Relaxed point defects in LiRb3MgCl6 (R-3c)

Each is one defect in a periodic cell, named by the atoms that it adds and removes. Nearby atoms may have rearranged, and its site needn't be the most stable one. Unless it was free, the lattice is the bulk crystal's, which may come from another functional.

One Cl vacancy (Cl35Li6Mg6Rb18, net moment 1 μB), relaxed in r2SCAN+rVV10:
65
Lattice="-6.1781 10.7007 0 12.3561 0 0 -18.5342 10.7007 -13.3376" pbc="T T T"
Cl -19.242 19.657 -12.678
Cl -19.744 16.252 -12.63
Cl -16.568 17.536 -12.65
Rb -9.971 18.313 -12.286
Rb -9.994 10.202 -12.188
Rb -17.031 14.251 -12.203
Li -12.354 14.282 -12.229
Cl -16.537 10.941 -11.843
Cl -13.041 19.522 -11.821
Cl -7.35 12.209 -11.696
Mg -18.527 17.827 -11.113
Cl -11.11 12.721 -10.413
Cl -14.3 13.987 -10.431
Cl -11.602 16.102 -10.448
Li -6.108 10.541 -10.084
Rb -13.822 10.708 -10.02
Rb -14.695 17.338 -10.012
Rb -8.486 14.738 -9.945
Cl -11.134 8.678 -9.56
Cl -17.797 15.995 -9.553
Cl -8.138 18.125 -9.591
Mg -12.347 14.285 -8.89
Cl -7.44 9.237 -8.282
Cl -4.256 10.502 -8.281
Li -0.004 7.145 -7.772
Rb -4.704 7.182 -7.82
Rb -3.822 13.79 -7.752
Rb -10.034 11.214 -7.738
Cl -13.576 15.85 -7.364
Cl -13.093 12.453 -7.348
Cl -10.404 14.581 -7.332
Mg -6.231 10.827 -6.721
Cl 1.229 5.602 -5.975
Cl -1.957 6.847 -6.014
Cl 0.713 8.987 -5.982
Rb -8.528 7.67 -5.581
Rb -2.373 10.215 -5.588
Li -12.359 14.283 -5.549
Rb -7.654 14.259 -5.545
Cl -5.464 8.911 -5.205
Cl -8.16 10.994 -5.07
Cl -4.935 12.277 -5.08
Mg -0.016 7.145 -4.446
Cl -4.222 3.283 -3.754
Cl 5.435 5.41 -3.782
Cl -1.226 12.728 -3.769
Rb -3.859 6.647 -3.387
Li -6.165 10.707 -3.383
Rb 2.336 4.088 -3.311
Rb 1.464 10.704 -3.306
Cl -0.75 5.313 -2.895
Cl 1.94 7.437 -2.9
Cl -1.256 8.693 -2.924
Mg 6.176 3.574 -2.226
Cl -4.97 9.165 -1.598
Cl 0.715 1.858 -1.513
Cl 4.202 10.431 -1.493
Rb -2.353 3.062 -1.074
Li 0.01 7.135 -1.117
Rb 4.687 7.143 -1.136
Rb -2.347 11.203 -1.141
Cl 6.901 1.744 -0.656
Cl 4.224 3.866 -0.679
Cl 7.404 5.134 -0.705
Mg -6.167 10.696 -0.012
